Tetragonal YTi2Mn3 from first principles

YTi2Mn3 was derived from YTi2Ru3 (P4/mmm; itself a constructed crystal) by replacing Ru by Mn.

r2SCAN: meta-GGA DFT (our DFT code), gave the structure
PBEsol: plane-wave DFT (our DFT code), relaxed for itself
PET-OMat-S: machine-learned potential, relaxed for itself

Computing times, on virtual CPUs of a shared AMD EPYC server
Method | k-points | One run
r2SCAN (our DFT code) | 13×13×4 | 1.8 min on 1 CPU
PBEsol (our DFT code) | 13×13×4 | 58 s on 1 CPU
r2SCAN (our DFT code, second run) | 13×13×4 | 64 s on 1 CPU
mBEEF (VASP) | 13×13×4 | not given
PET-OMat-S | n/a | under 1 s on 1 CPU
PBEsol+DMFT (w2dynamics) | 12×12×4 | not given
One run is the wall time to compute the 6-atom cell from scratch, at fixed geometry with those k-points, plus any analysis of its bands, orbitals and charges, which differs between methods. DMFT's k-points and times are for primitive cells, which can have fewer atoms, and one run covers its bands and all the iterations of its loop.

r2SCAN tends to overstate a metal's moments. The formation energy's elemental references include antiferromagnetic fcc Mn. The density of states is a broadened average over interpolated bands, and can be 20% or more from the value at the Fermi level itself. Bulk YTi2Mn3 was computed with parallel spins. At its relaxed geometry under PBEsol, the lower of two antiparallel starts ends within 15 meV per magnetic atom, so the true order is left open. That test may not hold for r2SCAN, which finds much larger moments.

Property | Method and value
Formation energy (eV/atom) | PBEsol gives 0.000, PET-OMat-S gives −0.032
Spin moment per atom (μB) | PBEsol gives 0.59
Volume per atom (Å³) | PBEsol gives 14.84, PET-OMat-S gives 15.85
Bulk modulus (GPa) | PBEsol gives 120, PET-OMat-S gives 77
Density of states at E_F (states/eV per atom) | PBEsol gives 0.95

The hybrid HSE06 in our DFT code has no result, as its electronic state failed the program's own checks. Dynamical mean-field theory (PBEsol+DMFT in w2dynamics; U = 6 eV and J = 0.76 eV on Mn d; U = 3.7 eV and J = 0.57 eV on Ti d) describes the paramagnet at 600 K. Such results depend on U and J. The paramagnet is a metal whose carriers scatter strongly off the large moments of Mn, so no mass enhancement is given. It has unscreened d moments of up to 2.6 μB.

At 0 K, r2SCAN finds no imaginary vibration at the zone centre.

data_YTi2Mn3
_symmetry_space_group_name_H-M 'P4/mmm'
_symmetry_Int_Tables_number 123
_cell_length_a 3.287
_cell_length_b 3.287
_cell_length_c 9.916
_cell_angle_alpha 90
_cell_angle_beta 90
_cell_angle_gamma 90
loop_
_atom_site_label
_atom_site_fract_x
_atom_site_fract_y
_atom_site_fract_z
Ti1 0 0 0.3501
Y1 0 0 0
Mn1 0.5 0.5 0.5
Mn2 0.5 0.5 0.217